Relaxed crystal structures

TaVO5 (P21/c), relaxed in r2SCAN+U:
{"group": "P2_1/c", "cell": {"a": 13.768, "b": 5.529, "c": 13.897, "beta": 120.26}, "sites": [["Ta", "4e", 0.0587, 0.253, 0.201], ["Ta", "4e", 0.5586, 0.2517, 0.3578], ["V", "4e", 0.1544, 0.7597, 0.0924], ["V", "4e", 0.6544, 0.758, 0.5619], ["O", "4e", 0.0056, 0.9793, 0.2447], ["O", "4e", 0.1281, 0.0249, 0.1352], ["O", "4e", 0.1191, 0.5261, 0.1473], ["O", "4e", 0.2045, 0.2518, 0.3392], ["O", "4e", 0.9231, 0.2552, 0.05], ["O", "4e", 0.503, 0.98, 0.2603], ["O", "4e", 0.625, 0.0232, 0.4923], ["O", "4e", 0.622, 0.5244, 0.4723], ["O", "4e", 0.7046, 0.2421, 0.3656], ["O", "4e", 0.4229, 0.2638, 0.3731]]}

AlVO4 (P2/c), relaxed in r2SCAN+U:
{"group": "P2/c", "cell": {"a": 11.374, "b": 5.133, "c": 9.183, "beta": 89.48}, "sites": [["Al", "2e", 0, 0.9508, 0.25], ["V", "2f", 0.5, 0.5492, 0.25], ["V", "4g", 0.1662, 0.2699, 0.0169], ["Al", "4g", 0.6662, 0.7686, 0.5166], ["O", "4g", 0.2861, 0.0912, 0.9661], ["O", "4g", 0.1105, 0.1521, 0.1765], ["O", "4g", 0.0619, 0.2433, 0.8859], ["O", "4g", 0.7905, 0.5865, 0.4646], ["O", "4g", 0.6077, 0.646, 0.6798], ["O", "4g", 0.5579, 0.7402, 0.383]]}

AlV3O9 (C2/c), relaxed in r2SCAN+U:
{"group": "C2/c", "cell": {"a": 13.837, "b": 6.855, "c": 11.35, "beta": 135.36}, "sites": [["Al", "4a", 0, 0, 0], ["V", "4e", 0, 0.264, 0.25], ["V", "8f", 0.1926, 0.647, 0.3176], ["O", "4c", 0.25, 0.25, 0], ["O", "8f", 0.9455, 0.1259, 0.0923], ["O", "8f", 0.1294, 0.4163, 0.3061], ["O", "8f", 0.0716, 0.7854, 0.1523], ["O", "8f", 0.3248, 0.6204, 0.3412]]}

VO(BO3) (R3m), relaxed in r2SCAN+U:
{"group": "R3m", "cell": {"a": 5.239, "c": 12.271}, "sites": [["V", "3a", 0, 0, 0], ["B", "3a", 0, 0, 0.3779], ["O", "3a", 0, 0, 0.872], ["O", "9b", 0.1833, 0.8167, 0.0469]]}
